Relaxed structures: Pnma MoGe2(100) on Cmcm NbB(001)

1 cell of MoGe2(100) on 2 of NbB(001), with [010] along [100]; the film is strained by +1.9% and −4.6% in the plane and +1.8% along its normal. The learned potential PET-MAD placed the film on the substrate, for up to three pairs of terminations. DFT then relaxed up to 6 Å on each side of the interface, with the rest of the substrate held and the rest of the film rigid, and the same atoms of each slab alone.

The interface (16 B, 16 Ge, 8 Mo and 16 Nb atoms), relaxed in r2SCAN+rVV10:
56
Lattice="3.2922 0 0 0 8.7249 0 0 0 38.4" pbc="T T F"
Nb 0.001 1.194 7.104
Nb 1.647 5.556 7.104
B 0.001 3.954 7.186
B 1.647 8.316 7.186
Nb 1.647 3.082 8.61
Nb 0.001 7.444 8.61
B 1.645 0.54 8.682
B 3.292 4.902 8.682
Nb 0 1.273 10.232
B 3.292 3.857 10.25
Nb 1.646 5.636 10.232
B 1.645 8.219 10.25
B 1.646 0.513 11.824
Nb 1.646 3.094 11.824
B 0 4.875 11.824
Nb 0 7.457 11.824
Nb 0 1.273 13.407
B 0 3.871 13.393
Nb 1.646 5.646 13.405
B 1.646 8.217 13.409
B 1.646 0.52 14.995
Nb 1.646 3.104 14.964
B 0 4.883 14.976
Nb 0 7.472 15.002
B 0 3.851 16.515
Nb 0 1.256 16.583
Nb 1.646 5.657 16.577
B 1.646 8.193 16.6
Nb 1.646 3.094 18.048
B 0 4.793 18.095
B 1.646 0.507 18.167
Nb 0 7.5 18.21
Ge 1.647 5.509 19.431
Ge 1.647 1.656 20.028
Mo 0.001 3.634 20.567
Mo 1.647 7.911 20.645
Ge 0.001 6.092 21.43
Ge 0.001 0.882 21.882
Ge 1.647 3.248 22.642
Ge 1.647 6.852 23.17
Mo 1.647 0.625 23.874
Mo 0.001 4.971 23.85
Ge 0.001 2.488 24.603
Ge 0.001 7.649 25.1
Ge 1.648 5.289 25.882
Ge 1.648 1.705 26.341
Mo 0.001 3.578 27.043
Mo 1.646 7.949 27.088
Ge 0.002 6.065 27.815
Ge 0.001 0.953 28.315
Ge 1.648 3.242 29.1
Ge 1.648 6.874 29.554
Mo 0.003 4.969 30.159
Mo 1.648 0.626 30.264
Ge 0.003 2.522 31.066
Ge 3.291 7.447 31.382

The strained slab of Pnma MoGe2(100) alone (16 Ge and 8 Mo atoms), relaxed in r2SCAN+rVV10:
24
Lattice="3.2922 0 0 0 8.7249 0 0 0 25.6" pbc="T T F"
Ge 1.648 5.449 6.875
Ge 1.647 1.681 7.136
Mo 0.002 3.585 8.039
Mo 1.648 7.959 8.084
Ge 0.002 6.07 8.713
Ge 0.002 1 9.138
Ge 1.648 3.242 9.988
Ge 1.648 6.862 10.47
Mo 1.648 0.616 11.212
Mo 0.002 4.969 11.186
Ge 0.002 2.486 11.913
Ge 0.001 7.657 12.412
Ge 1.649 5.297 13.195
Ge 1.648 1.713 13.654
Mo 0.001 3.586 14.355
Mo 1.646 7.956 14.401
Ge 0.002 6.073 15.128
Ge 0.002 0.961 15.628
Ge 1.649 3.25 16.413
Ge 1.649 6.881 16.866
Mo 0.003 4.977 17.471
Mo 1.648 0.633 17.577
Ge 0.003 2.53 18.379
Ge 3.291 7.455 18.695
